Relaxed structures from a DFT study of a Si dangling bond (backed by three Si) near the interface of HfO2 on Si(001)

They can include metastable forms and reference structures, such as a clean host or a free molecule. Learned potentials proposed many of the starting structures, and made any amorphous part.

A periodic cell (H3Hf39O90Si104, charge +1), relaxed in HSE06:
236
Lattice="10.8885 0 0 0 10.8885 0 -0.3885 -0.5417 31.6355" pbc="T T T"
O 6.619 9.702 0.115
O 1.442 9.426 0.162
O 1.22 4.171 0.329
Si 7.705 8.463 0.422
Si 0.224 10.5 0.398
Si 2.423 3.081 0.569
Si 0.046 5.26 0.64
Si 5.513 10.841 0.551
Si 2.501 8.302 0.701
Si 5.859 5.037 0.783
Si 7.488 3.348 1.323
Si 1.272 1.339 1.71
Si 9.425 9.495 1.732
Si 4.013 4.124 1.937
Si 6.741 6.875 1.911
Si 4.019 9.59 1.91
Si 6.685 1.339 2.035
Si 1.231 6.81 1.959
Si 9.475 4.136 2.092
Si 8.166 -0.024 3.221
Si 2.612 0.063 3.204
Si 10.838 2.625 3.236
Si 10.72 8.183 3.229
Si 5.295 2.758 3.345
Si 2.65 5.485 3.28
Si 5.342 8.189 3.263
Si 8.077 5.568 3.357
Si 9.451 1.343 4.623
Si 1.29 4.059 4.579
Si 6.69 4.142 4.648
Si 3.972 6.85 4.64
Si 6.746 9.537 4.582
Si 1.23 9.563 4.556
Si 3.95 1.344 4.658
Si 9.471 6.862 4.703
Si 5.362 -0.013 5.949
Si 8.063 2.726 5.944
Si 2.578 8.199 5.946
Si 10.784 -0.009 5.98
Si 2.617 2.735 5.992
Si -0.065 5.424 5.959
Si 5.315 5.477 6.002
Si 8.058 8.199 5.997
Si 1.243 1.365 7.321
Si 6.695 1.367 7.318
Si 9.427 4.085 7.296
Si 1.259 6.807 7.332
Si 6.693 6.833 7.332
Si 3.969 9.531 7.295
Si 3.966 4.095 7.357
Si 9.416 9.541 7.357
Si 2.61 0 8.644
Si 8.064 5.45 8.639
Si 8.038 0.005 8.7
Si 5.329 2.714 8.688
Si 10.767 2.726 8.664
Si 2.601 5.449 8.712
Si 5.304 8.169 8.669
Si 10.762 8.152 8.689
Si 3.933 1.347 10.027
Si 9.41 1.38 10.028
Si 6.708 4.107 9.997
Si 9.397 6.779 10.041
Si 1.26 9.527 10.003
Si 6.643 9.522 10.04
Si 1.22 4.071 10.052
Si 3.979 6.806 10.054
Si -0.095 0.01 11.343
Si 5.259 -0.017 11.395
Si 2.575 2.692 11.402
Si 8.057 2.768 11.358
Si -0.136 5.426 11.418
Si 5.34 5.415 11.384
Si 7.975 8.105 11.367
Si 2.596 8.17 11.376
Si 6.61 1.448 12.628
Si 9.382 9.512 12.582
Si 3.965 4.049 12.723
Si 1.27 6.787 12.728
Si 1.221 1.34 12.796
Si 9.394 4.075 12.802
Si 6.651 6.745 12.809
Si 3.908 9.502 12.795
Si 8.004 0.052 13.799
Si 10.706 8.158 13.947
Si 5.288 2.706 14.127
Si 2.665 5.42 14.088
Si 5.234 8.088 14.136
Si 2.558 -0.021 14.19
Si -0.107 2.732 14.167
Si 8.012 5.377 14.202
Si 6.689 9.603 15.137
Si 9.25 1.326 15.287
Si 9.48 6.778 15.394
Si 1.13 9.424 15.416
Si 1.325 4.101 15.504
Si 3.973 1.315 15.552
Si 6.606 4.029 15.597
Si 3.934 6.726 15.625
Si 8.108 8.341 16.412
Si 10.322 10.594 16.534
Si 1.99 7.618 16.633
Si 5.551 -0.013 16.732
Si 0.341 5.872 16.694
Si 7.684 2.289 16.766
Si 2.914 2.966 16.878
Si 5.144 5.2 17.086
O 9.175 9.482 17.177
O 6.638 1.107 17.3
O 6.97 7.659 17.306
O 4.031 4.02 17.556
O 4.988 9.899 17.943
O 10.571 0.42 17.996
H 8.381 2.823 17.96
H 2.172 8.049 18.035
O -0.035 5.417 18.195
O 2.35 2.323 18.274
O 5.732 5.754 18.512
Hf 5.957 7.99 19.011
Hf 9.205 10.216 19.273
Hf 0.971 1.383 19.424
O 7.698 8.966 19.394
O 3.883 7.873 19.548
O 1.644 10.281 19.507
Hf 3.646 9.978 19.675
O 10.549 2.823 19.757
O 8.55 6.137 19.83
O 8.053 0.868 19.863
O 4.288 1.042 19.933
Hf 10.082 4.842 19.923
O 5.933 2.993 20.013
Hf 3.904 3.153 20.169
O 10.087 8.731 20.269
Hf 6.794 4.944 20.418
O 2.444 4.541 20.463
O 8.469 3.759 20.601
O 5.455 9.709 20.593
O 10.461 0.364 20.747
Hf 6.211 0.881 20.745
O 6.492 7.119 20.729
O 2.053 1.957 21.038
O 4.777 5.04 21.02
Hf 3.294 6.589 21.098
Hf 8.363 7.828 21.145
Hf 9.173 1.999 21.332
Hf 0.817 9.551 21.433
O 0.301 5.25 21.512
O 1.474 7.62 21.552
O 2.902 10.057 21.602
O 7.574 9.867 21.878
O 7.282 1.922 22.148
O 4.008 2.862 22.209
Hf 1.618 3.782 22.249
O 4.373 7.643 22.288
O 9.09 6.322 22.399
O -0.265 2.793 22.528
O 6.857 4.923 22.466
O 5.217 0.455 22.617
Hf 3.174 0.859 22.69
Hf 5.663 9.068 22.706
O 10.122 8.701 22.808
O 2.997 5.409 22.903
Hf 0.11 6.734 22.968
O 1.007 -0.309 23.249
Hf 4.979 4.5 23.188
O 7.376 7.939 23.239
O 9.172 0.742 23.386
O 1.994 2.217 23.639
Hf 8.573 9.726 23.688
Hf 0.165 1.446 24.047
Hf 6.742 1.47 24.05
O 0.817 5.012 24.027
Hf 7.78 5.986 23.993
O 1.582 7.68 24.32
O 3.259 -0.284 24.441
O 5.966 3.227 24.372
O 6.606 10.335 24.422
O 5.677 5.96 24.489
O 4.931 8.531 24.714
O 9.878 6.62 24.816
Hf 2.57 5.943 24.907
O 3.619 4.194 25.051
O 8.495 4.388 25.182
Hf 1.596 9.552 25.175
O 0.186 2.818 25.506
O 5.08 1.32 25.555
O 7.937 1.484 25.745
Hf 10.455 4.76 25.729
O 8.794 9.57 25.681
O 0.691 0.375 25.761
Hf 4.776 10.239 25.797
O 7.591 6.981 25.853
Hf 5.615 7.211 26.084
Hf 4.316 2.956 26.381
O 1.359 5.572 26.502
O 3.607 6.739 26.49
Hf 9.36 7.732 26.537
O 0.282 8.7 26.686
O 3.034 9.376 26.668
Hf 7.735 3.27 26.811
O 5.869 4.163 26.883
O 6.16 9.152 27.018
Hf 7.968 -0.136 27.26
Hf 0.428 1.79 27.318
O 2.439 2.658 27.32
O 9.718 3.345 27.325
O 9.864 5.951 27.49
O 9.781 0.445 27.845
O 4.404 0.284 27.878
O 7.068 1.705 28.004
Hf 2.224 6.543 28.071
O 5.995 6.719 28.147
O 8.848 8.853 28.195
O 1.389 0.149 28.505
Hf 3.024 9.819 28.596
O 4.654 2.919 28.72
O 7.774 4.313 28.71
Hf -0.143 9.676 28.661
O 3.602 5.253 28.76
Hf 5.782 4.843 28.862
O 1.603 8.351 28.91
Hf 10.007 4.568 28.997
O 6.919 -0.445 29.108
O 0.457 2.906 29.075
Hf 6.374 8.487 29.141
Hf 5.554 1.114 29.195
Hf 2.432 3.551 29.152
O 1.122 5.276 29.165
O 4.441 8.685 29.419
O 7.473 7.437 30.529
O 10.229 10.199 30.522
O 2.729 2.407 30.752
O 5.505 4.679 30.825
O 4.732 0.287 30.879
O 9.766 5.072 30.922
H 2.761 7.07 31.189

A periodic cell (H3Hf39O90Si104, net moment 1 μB), relaxed in HSE06:
236
Lattice="10.8885 0 0 0 10.8885 0 -0.3885 -0.5417 31.6355" pbc="T T T"
O 1.332 9.348 0.18
O 1.176 4.127 0.305
Si 7.634 8.383 0.387
Si 0.164 10.477 0.401
Si 5.353 10.699 0.433
Si 2.399 3.066 0.549
Si 5.824 4.984 0.718
Si 10.862 5.178 0.662
Si 2.387 8.214 0.704
Si 7.433 3.189 0.769
Si 1.233 1.308 1.685
Si 9.328 9.474 1.692
Si 6.548 1.318 1.834
Si 9.291 4.016 1.937
Si 3.975 4.106 1.92
Si 6.696 6.796 1.898
Si 3.924 9.495 1.889
Si 1.135 6.738 1.976
Si 8.023 -0.026 3.11
Si 10.726 2.599 3.146
Si 2.55 0.013 3.178
Si 5.282 8.121 3.23
Si 10.627 8.15 3.2
Si 5.233 2.667 3.263
Si 2.59 5.438 3.271
Si 8.048 5.475 3.296
Si 9.356 1.301 4.54
Si 1.193 4.011 4.525
Si 1.156 9.519 4.517
Si 6.667 9.513 4.523
Si 3.884 1.316 4.614
Si 6.631 4.064 4.568
Si 3.912 6.8 4.622
Si 9.384 6.806 4.654
Si 5.293 -0.043 5.909
Si 10.698 -0.042 5.919
Si 2.531 2.692 5.941
Si 8.003 2.685 5.899
Si 5.269 5.41 5.947
Si 10.759 5.395 5.92
Si 2.516 8.164 5.914
Si 7.986 8.167 5.941
Si 1.165 1.327 7.276
Si 6.64 1.327 7.279
Si 9.368 4.047 7.256
Si 3.9 4.05 7.306
Si 1.201 6.769 7.298
Si 6.631 6.791 7.28
Si 3.909 9.499 7.261
Si 9.35 9.501 7.31
Si 2.549 -0.028 8.606
Si 5.273 2.681 8.646
Si 10.711 2.697 8.632
Si 8.012 5.423 8.599
Si 5.251 8.132 8.629
Si 7.986 -0.029 8.665
Si 2.554 5.415 8.675
Si 10.708 8.123 8.651
Si 3.883 1.316 9.993
Si 9.36 1.349 9.999
Si 1.174 4.04 10.019
Si 6.655 4.079 9.96
Si 9.349 6.75 10.008
Si 3.931 6.774 10.023
Si 1.209 9.498 9.972
Si 6.595 9.487 10.005
Si -0.136 -0.013 11.32
Si 8.013 2.747 11.327
Si 2.557 8.147 11.348
Si 7.938 8.082 11.34
Si 5.22 -0.042 11.364
Si 2.536 2.669 11.374
Si 5.3 5.393 11.359
Si 10.715 5.404 11.388
Si 6.576 1.423 12.605
Si 9.346 9.488 12.563
Si 3.929 4.026 12.7
Si 1.234 6.766 12.704
Si 1.187 1.318 12.774
Si 9.358 4.054 12.776
Si 6.618 6.724 12.786
Si 3.874 9.48 12.772
Si 7.978 0.036 13.785
Si 10.679 8.143 13.934
Si -0.133 2.719 14.146
Si 5.263 2.691 14.106
Si 2.637 5.405 14.067
Si 5.211 8.077 14.119
Si 2.533 -0.037 14.172
Si 7.988 5.367 14.183
Si 6.671 9.588 15.131
Si 9.234 1.309 15.275
Si 9.459 6.765 15.388
Si 1.107 9.411 15.405
Si 3.954 1.301 15.536
Si 1.303 4.088 15.489
Si 6.583 4.021 15.578
Si 3.913 6.711 15.605
Si 8.104 8.343 16.414
Si 10.315 10.592 16.542
Si 1.974 7.605 16.622
Si 5.54 -0.017 16.726
Si 7.671 2.287 16.746
Si 0.324 5.858 16.691
Si 2.902 2.958 16.862
Si 5.131 5.198 17.08
O 9.167 9.483 17.183
O 6.627 1.107 17.286
O 6.971 7.663 17.315
O 4.018 4.014 17.532
H 8.369 2.826 17.937
O 4.991 9.905 17.949
O 10.58 0.413 18.005
H 2.177 8.032 18.024
O 2.33 2.312 18.247
O -0.039 5.41 18.198
O 5.717 5.755 18.505
Hf 5.968 8 19.022
Hf 9.218 10.229 19.296
Hf 0.989 1.397 19.442
O 7.712 8.975 19.403
O 1.669 10.301 19.531
O 3.903 7.901 19.568
Hf 3.675 10.009 19.701
O 10.566 2.836 19.774
O 8.074 0.89 19.884
O 4.323 1.071 19.939
O 8.575 6.144 19.853
O 5.964 3.014 20.048
Hf 10.109 4.855 19.951
Hf 3.934 3.177 20.217
O 10.101 8.752 20.304
O 2.478 4.572 20.483
Hf 6.825 4.955 20.451
O 8.501 3.774 20.644
O 5.485 9.737 20.615
O 6.512 7.119 20.724
O 10.481 0.381 20.763
Hf 6.238 0.903 20.778
O 2.081 1.986 21.048
O 4.809 5.065 21.052
Hf 3.333 6.627 21.133
Hf 8.371 7.849 21.166
Hf 9.205 2.01 21.37
O 0.333 5.281 21.534
Hf 0.848 9.585 21.468
O 1.512 7.652 21.572
O 2.937 10.08 21.623
O 7.616 9.891 21.887
O 7.313 1.933 22.191
O 4.027 2.895 22.241
Hf 1.652 3.819 22.277
O 4.418 7.679 22.32
O 9.133 6.363 22.421
O -0.23 2.825 22.549
O 6.895 4.944 22.497
O 5.233 0.479 22.642
Hf 3.184 0.872 22.737
O 10.185 8.746 22.849
Hf 5.695 9.122 22.753
O 3.029 5.452 22.927
Hf 0.153 6.774 22.994
Hf 5.006 4.544 23.221
O 7.41 7.965 23.239
O 1.078 -0.232 23.253
O 9.23 0.766 23.4
O 2.03 2.267 23.668
Hf 8.614 9.759 23.714
Hf 7.837 6.013 24.022
Hf 0.205 1.488 24.083
Hf 6.77 1.494 24.102
O 0.86 5.054 24.057
O 1.629 7.741 24.341
O 5.942 3.241 24.402
O 6.673 10.363 24.417
O 3.306 -0.247 24.488
O 5.738 5.995 24.517
O 9.931 6.655 24.84
O 4.976 8.595 24.756
Hf 2.607 6.007 24.945
O 3.663 4.264 25.082
O 8.545 4.422 25.229
Hf 1.66 9.59 25.26
O 0.247 2.865 25.541
O 5.131 1.332 25.611
O 8.854 9.617 25.705
O 0.733 0.413 25.786
O 7.976 1.517 25.776
Hf 10.516 4.81 25.772
O 7.656 7.052 25.839
Hf 4.782 10.273 25.898
Hf 5.682 7.259 26.1
Hf 4.393 3.012 26.385
O 1.413 5.673 26.547
O 3.66 6.842 26.481
Hf 9.416 7.778 26.568
O 0.346 8.727 26.723
O 3.054 9.503 26.781
Hf 7.815 3.283 26.876
O 5.954 4.169 26.909
O 6.226 9.191 27.053
Hf 8.022 -0.137 27.324
O 2.53 2.697 27.339
Hf 0.496 1.83 27.358
O 9.794 3.396 27.366
O 9.903 5.998 27.515
O 9.835 0.501 27.861
O 4.511 0.31 27.956
O 7.125 1.693 28.054
Hf 2.353 6.665 28.117
O 6.123 6.723 28.113
O 8.914 8.909 28.211
O 1.445 0.221 28.546
O 3.692 5.274 28.658
Hf -0.059 9.727 28.686
O 4.748 2.941 28.788
O 7.834 4.319 28.756
Hf 3.129 9.93 28.806
Hf 5.864 4.879 28.893
Hf 10.117 4.633 29.027
O 1.647 8.461 28.986
O 0.553 2.982 29.084
O 6.94 -0.46 29.192
Hf 2.527 3.614 29.157
O 1.226 5.364 29.185
O 4.372 8.429 29.234
Hf 6.353 8.471 29.178
Hf 5.648 1.155 29.292
O 7.484 7.367 30.498
O 10.23 10.239 30.52
O 4.427 -0.048 30.654
O 2.767 2.432 30.754
O 5.347 4.892 30.807
O 9.79 5.113 30.922
H 2.651 6.999 31.185
O 6.078 9.01 31.594

A periodic cell (H3Hf39O90Si104, charge -1), relaxed in HSE06:
236
Lattice="10.8885 0 0 0 10.8885 0 -0.3885 -0.5417 31.6355" pbc="T T T"
O 1.261 9.289 0.195
O 1.141 4.095 0.3
Si 7.354 3.023 0.385
Si 7.584 8.341 0.389
Si 0.129 10.456 0.411
Si 2.381 3.054 0.548
Si 5.321 10.68 0.458
Si 5.827 4.88 0.684
Si 10.806 5.124 0.67
Si 2.329 8.166 0.714
Si 1.206 1.283 1.678
Si 9.274 9.456 1.683
Si 6.504 1.353 1.809
Si 9.142 3.909 1.769
Si 3.951 4.085 1.923
Si 6.644 6.727 1.876
Si 3.875 9.455 1.882
Si 1.08 6.687 1.987
Si 7.95 -0.035 3.082
Si 10.635 2.585 3.071
Si 2.509 -0.02 3.175
Si 8.018 5.39 3.227
Si 5.241 8.072 3.209
Si 10.573 8.119 3.189
Si 5.173 2.616 3.263
Si 2.548 5.399 3.272
Si 9.312 1.273 4.506
Si 1.121 3.971 4.488
Si 6.587 4.024 4.538
Si 1.109 9.486 4.505
Si 6.62 9.481 4.497
Si 3.83 1.286 4.616
Si 9.324 6.744 4.611
Si 3.872 6.767 4.613
Si 5.25 -0.077 5.895
Si 10.653 -0.065 5.896
Si 2.463 2.661 5.921
Si 7.965 2.656 5.875
Si 5.236 5.375 5.926
Si 10.714 5.365 5.896
Si 2.477 8.137 5.901
Si 7.942 8.124 5.906
Si 9.327 4.018 7.238
Si 1.117 1.298 7.267
Si 6.604 1.297 7.259
Si 3.854 4.019 7.277
Si 1.161 6.738 7.278
Si 6.592 6.762 7.263
Si 3.871 9.47 7.251
Si 9.307 9.465 7.278
Si 2.513 -0.051 8.592
Si 7.953 -0.059 8.643
Si 5.236 2.655 8.623
Si 10.671 2.673 8.621
Si 7.978 5.399 8.583
Si 5.218 8.105 8.617
Si 10.673 8.1 8.629
Si 2.521 5.389 8.656
Si 6.62 4.054 9.942
Si 3.853 1.293 9.979
Si 9.326 1.321 9.985
Si 1.144 4.016 10.005
Si 3.899 6.748 10.01
Si 9.319 6.727 9.992
Si 1.176 9.473 9.957
Si 6.565 9.463 9.991
Si 10.726 -0.033 11.309
Si 7.984 2.726 11.312
Si 5.275 5.373 11.347
Si 2.531 8.128 11.335
Si 7.914 8.064 11.328
Si 5.197 -0.06 11.352
Si 2.511 2.65 11.361
Si 10.69 5.387 11.374
Si 6.556 1.404 12.597
Si 9.323 9.469 12.557
Si 3.906 4.007 12.69
Si 1.21 6.75 12.694
Si 1.166 1.299 12.762
Si 9.334 4.036 12.762
Si 6.596 6.707 12.775
Si 3.853 9.462 12.76
Si 7.964 0.023 13.782
Si 10.663 8.129 13.93
Si -0.151 2.707 14.134
Si 5.248 2.678 14.097
Si 2.619 5.394 14.055
Si 5.197 8.065 14.111
Si 2.518 -0.052 14.163
Si 7.973 5.356 14.175
Si 6.661 9.574 15.131
Si 9.226 1.296 15.273
Si 9.446 6.753 15.388
Si 1.093 9.399 15.402
Si 3.945 1.287 15.525
Si 1.288 4.077 15.477
Si 6.567 4.013 15.571
Si 3.899 6.697 15.595
Si 8.102 8.339 16.419
Si 1.965 7.593 16.619
Si 10.313 10.587 16.552
Si 5.535 -0.023 16.724
Si 7.664 2.283 16.737
Si 0.315 5.845 16.691
Si 2.892 2.947 16.844
Si 5.118 5.193 17.081
O 9.165 9.478 17.187
O 6.62 1.104 17.278
O 6.973 7.659 17.323
O 4.006 4.003 17.516
H 8.362 2.824 17.928
O 10.588 0.402 18.014
H 2.181 8.017 18.021
O 4.995 9.905 17.953
O 2.302 2.288 18.208
O -0.038 5.403 18.201
O 5.7 5.755 18.502
Hf 5.979 8.004 19.034
Hf 9.231 10.234 19.316
O 7.728 8.976 19.407
Hf 1.008 1.405 19.457
O 1.693 10.311 19.548
O 3.921 7.918 19.586
Hf 3.702 10.029 19.722
O 10.583 2.843 19.783
O 8.096 0.903 19.895
O 4.356 1.091 19.941
O 8.595 6.145 19.868
Hf 10.132 4.861 19.973
O 5.997 3.028 20.072
Hf 3.97 3.194 20.263
O 10.116 8.761 20.328
O 2.514 4.592 20.5
Hf 6.855 4.959 20.482
O 5.514 9.752 20.627
O 8.532 3.783 20.678
O 6.53 7.117 20.726
O 10.503 0.388 20.775
Hf 6.265 0.911 20.802
O 2.114 2.012 21.049
O 4.842 5.077 21.084
Hf 3.37 6.649 21.163
Hf 8.382 7.862 21.182
Hf 9.234 2.013 21.397
O 0.364 5.302 21.546
Hf 0.878 9.604 21.49
O 1.548 7.671 21.585
O 2.969 10.097 21.639
O 7.657 9.903 21.889
O 7.343 1.935 22.219
O 4.06 2.909 22.269
Hf 1.681 3.846 22.298
O 4.454 7.704 22.347
O 9.169 6.393 22.436
O 6.932 4.959 22.522
O -0.199 2.848 22.558
O 5.254 0.487 22.657
Hf 3.205 0.882 22.772
Hf 5.725 9.155 22.794
O 10.242 8.777 22.88
O 3.061 5.471 22.95
Hf 0.193 6.8 23.014
O 7.443 7.986 23.246
O 1.128 -0.184 23.253
Hf 5.038 4.568 23.259
O 9.28 0.783 23.404
O 2.059 2.301 23.681
Hf 8.654 9.782 23.73
Hf 7.881 6.034 24.046
Hf 0.239 1.519 24.106
Hf 6.806 1.514 24.142
O 0.897 5.08 24.074
O 5.965 3.258 24.423
O 1.672 7.77 24.352
O 6.732 10.386 24.413
O 3.344 -0.208 24.52
O 5.785 6.025 24.533
O 5.018 8.645 24.788
O 9.973 6.684 24.854
Hf 2.644 6.037 24.98
O 3.712 4.303 25.12
O 8.593 4.452 25.252
Hf 1.696 9.614 25.293
O 0.291 2.899 25.556
O 5.183 1.35 25.661
O 8.891 9.646 25.72
O 0.769 0.443 25.796
O 8.024 1.549 25.788
Hf 10.568 4.847 25.799
O 7.703 7.088 25.848
Hf 4.792 10.306 25.977
Hf 5.728 7.292 26.12
Hf 4.448 3.04 26.431
O 3.704 6.902 26.485
O 1.463 5.724 26.578
Hf 9.462 7.811 26.588
O 0.386 8.76 26.728
O 3.065 9.558 26.815
Hf 7.874 3.313 26.91
O 6.018 4.194 26.929
O 6.256 9.204 27.079
Hf 8.071 -0.125 27.362
Hf 0.543 1.865 27.379
O 2.575 2.721 27.353
O 9.855 3.439 27.385
O 9.95 6.038 27.531
O 9.879 0.539 27.872
O 4.577 0.31 28.026
O 7.195 1.706 28.079
O 6.16 6.743 28.123
Hf 2.456 6.739 28.165
O 8.976 8.944 28.221
O 1.484 0.268 28.57
O 3.761 5.284 28.619
Hf -0.009 9.757 28.709
O 4.805 2.948 28.78
O 7.891 4.357 28.763
Hf 5.92 4.896 28.929
Hf 3.175 10.011 28.883
Hf 10.195 4.681 29.046
O 1.664 8.516 29.022
O 0.613 3.029 29.092
O 6.976 -0.467 29.219
Hf 2.591 3.648 29.17
O 1.306 5.414 29.205
O 4.309 8.364 29.167
Hf 6.304 8.483 29.205
Hf 5.786 1.213 29.39
O 7.437 7.344 30.49
O 10.241 10.258 30.526
O 4.403 -0.103 30.649
O 2.778 2.445 30.761
O 5.286 4.92 30.807
O 9.82 5.154 30.92
H 2.599 6.961 31.192
O 6.024 8.969 31.584
